Relaxed structures from a DFT study of cyclo[CCCH2CHCCCHCH] adsorbed on Al/Ir-terminated IrAl(110)

They can include metastable forms and reference structures, such as a clean host or a free molecule. Learned potentials proposed many of the starting structures, and made any amorphous part.

A slab (Al32C8H5Ir32), relaxed in rev-vdW-DF2 with the first 32 atoms held:
77
Lattice="10.4141 0 0 -3.4714 9.8185 0 0 0 22.5" pbc="T T F"
Ir 0.868 1.227 6
Al 3.471 1.227 6
Ir 6.075 1.227 6
Al 8.678 1.227 6
Al 0 3.682 6
Ir 2.603 3.682 6
Al 5.207 3.682 6
Ir 7.81 3.682 6
Ir -0.868 6.136 6
Al 1.736 6.136 6
Ir 4.339 6.136 6
Al 6.943 6.136 6
Al -1.736 8.591 6
Ir 0.868 8.591 6
Al 3.471 8.591 6
Ir 6.075 8.591 6
Al 0 0 8.126
Ir 2.603 0 8.126
Al 5.207 0 8.126
Ir 7.81 0 8.126
Ir -0.868 2.455 8.126
Al 1.736 2.455 8.126
Ir 4.339 2.455 8.126
Al 6.943 2.455 8.126
Al -1.736 4.909 8.126
Ir 0.868 4.909 8.126
Al 3.471 4.909 8.126
Ir 6.075 4.909 8.126
Ir -2.603 7.364 8.126
Al 0 7.364 8.126
Ir 2.603 7.364 8.126
Al 5.207 7.364 8.126
Ir 6.089 1.236 10.195
Ir 2.64 3.666 10.218
Ir 7.815 3.688 10.199
Ir -0.876 6.131 10.201
Ir 4.31 6.156 10.219
Ir 0.826 8.588 10.217
Ir 6.047 8.625 10.239
Ir 0.915 1.191 10.254
Al 3.478 1.234 10.278
Al 8.696 1.246 10.278
Al 0.013 3.668 10.253
Al 5.225 3.713 10.26
Al 1.726 6.114 10.264
Al 6.928 6.149 10.251
Al -1.761 8.568 10.287
Al 3.475 8.591 10.288
Ir 7.816 0.071 12.341
Ir -0.847 2.486 12.281
Ir 4.389 2.496 12.29
Ir 0.845 4.866 12.271
Ir 6.103 4.95 12.276
Ir 2.586 7.304 12.314
Ir 7.765 7.332 12.286
Al 1.768 9.797 12.251
Ir 2.629 0.016 12.417
Al 10.411 0.002 12.52
Al 1.747 2.468 12.496
Al 7.008 2.564 12.536
Al 3.48 4.901 12.513
Al -0.089 7.22 12.486
Al 5.178 7.375 12.517
Al 8.676 4.902 12.598
C 6.463 0.708 13.947
C 5.286 1.474 13.903
C 1.587 8.232 13.911
C 0.376 8.911 13.875
C 3.253 0.182 14.577
C 4.229 1.298 14.996
C 2.488 8.433 15.072
C 3.216 9.578 15.065
H 2.407 0.006 15.248
H 3.689 2.238 15.172
H 2.64 7.634 15.802
H 4.005 9.773 15.797
H 4.694 0.981 15.95

A slab (Al32C8H5Ir32), relaxed in rev-vdW-DF2 with the first 32 atoms held:
77
Lattice="10.4141 0 0 -3.4714 9.8185 0 0 0 22.5" pbc="T T F"
Ir 0.868 1.227 6
Al 3.471 1.227 6
Ir 6.075 1.227 6
Al 8.678 1.227 6
Al 0 3.682 6
Ir 2.603 3.682 6
Al 5.207 3.682 6
Ir 7.81 3.682 6
Ir -0.868 6.136 6
Al 1.736 6.136 6
Ir 4.339 6.136 6
Al 6.943 6.136 6
Al -1.736 8.591 6
Ir 0.868 8.591 6
Al 3.471 8.591 6
Ir 6.075 8.591 6
Al 0 0 8.126
Ir 2.603 0 8.126
Al 5.207 0 8.126
Ir 7.81 0 8.126
Ir -0.868 2.455 8.126
Al 1.736 2.455 8.126
Ir 4.339 2.455 8.126
Al 6.943 2.455 8.126
Al -1.736 4.909 8.126
Ir 0.868 4.909 8.126
Al 3.471 4.909 8.126
Ir 6.075 4.909 8.126
Ir -2.603 7.364 8.126
Al 0 7.364 8.126
Ir 2.603 7.364 8.126
Al 5.207 7.364 8.126
Ir 0.913 1.23 10.2
Ir 2.612 3.689 10.196
Ir 7.85 3.665 10.223
Ir 4.333 6.128 10.197
Ir -0.912 6.167 10.239
Ir 6.051 8.561 10.222
Ir 6.122 1.188 10.26
Al 8.682 1.237 10.276
Al 3.505 1.26 10.286
Al 0.016 3.708 10.265
Al 5.222 3.668 10.253
Al 1.725 6.146 10.253
Al 6.926 6.093 10.272
Al -1.738 8.596 10.255
Ir 0.822 8.636 10.254
Al 3.444 8.566 10.286
Al 10.366 0.033 12.192
Ir -0.839 2.495 12.319
Ir 4.377 2.492 12.294
Ir 0.897 4.941 12.276
Ir 6.054 4.854 12.282
Ir 2.565 7.335 12.286
Ir 2.549 0.007 12.408
Ir 7.812 0.019 12.441
Ir -2.576 7.369 12.374
Al 5.186 0.006 12.515
Al 6.955 2.473 12.537
Al 1.817 2.581 12.473
Al 8.678 4.894 12.505
Al 5.095 7.189 12.459
Al 0.036 7.338 12.472
Al 3.465 4.905 12.637
C 6.703 8.226 13.849
C 1.225 0.725 13.881
C 0.048 1.455 13.925
C 5.524 8.902 13.891
C -2.429 8.128 14.49
C -1.629 9.395 14.499
C 8.431 0.17 14.614
C 9.468 1.219 15.06
H -2.208 7.36 15.235
H 7.581 0.005 15.28
H 8.972 2.16 15.339
H -0.86 9.509 15.268
H 9.98 0.819 15.958

A slab (Al32C8H5Ir32), relaxed in rev-vdW-DF2 with the first 32 atoms held:
77
Lattice="10.4141 0 0 -3.4714 9.8185 0 0 0 22.5" pbc="T T F"
Ir 0.868 1.227 6
Al 3.471 1.227 6
Ir 6.075 1.227 6
Al 8.678 1.227 6
Al 0 3.682 6
Ir 2.603 3.682 6
Al 5.207 3.682 6
Ir 7.81 3.682 6
Ir -0.868 6.136 6
Al 1.736 6.136 6
Ir 4.339 6.136 6
Al 6.943 6.136 6
Al -1.736 8.591 6
Ir 0.868 8.591 6
Al 3.471 8.591 6
Ir 6.075 8.591 6
Al 0 0 8.126
Ir 2.603 0 8.126
Al 5.207 0 8.126
Ir 7.81 0 8.126
Ir -0.868 2.455 8.126
Al 1.736 2.455 8.126
Ir 4.339 2.455 8.126
Al 6.943 2.455 8.126
Al -1.736 4.909 8.126
Ir 0.868 4.909 8.126
Al 3.471 4.909 8.126
Ir 6.075 4.909 8.126
Ir -2.603 7.364 8.126
Al 0 7.364 8.126
Ir 2.603 7.364 8.126
Al 5.207 7.364 8.126
Ir 0.898 1.212 10.209
Ir 6.078 1.232 10.194
Ir 2.568 3.697 10.218
Ir 7.803 3.674 10.186
Ir -0.886 6.144 10.227
Ir 4.319 6.169 10.222
Ir 0.864 8.603 10.216
Al 8.69 1.215 10.261
Al 3.483 1.263 10.263
Al -0.008 3.66 10.278
Al 5.191 3.692 10.26
Al 1.741 6.138 10.278
Al 6.925 6.118 10.269
Al -1.745 8.587 10.293
Al 3.482 8.601 10.289
Ir 6.12 8.552 10.255
Ir 2.559 0.044 12.34
Ir 7.812 0.026 12.287
Ir 9.513 2.434 12.283
Ir 4.362 2.474 12.281
Ir 0.908 4.921 12.339
Ir 6.063 4.892 12.275
Al -0.009 7.416 12.319
Al 5.243 0.046 12.446
Al 8.646 4.843 12.386
Ir 2.607 7.289 12.373
Al 10.371 0.036 12.503
Al 1.72 2.482 12.527
Al 3.498 4.878 12.527
Al 5.169 7.359 12.54
Ir 7.783 7.379 12.481
Al 6.935 2.455 12.577
C 0.495 6.113 14.021
C 1.354 7.192 14.078
C -0.773 8.995 14.222
C -1.711 8.035 14.27
C -1.904 6.695 14.632
C -0.642 5.881 14.995
H -0.875 4.808 15.07
H 7.586 6.375 15.12
C 1.37 8.269 15.081
C 0.344 9.157 15.161
H 2.29 8.422 15.654
H 3.876 0.224 15.801
H -0.354 6.234 16.005
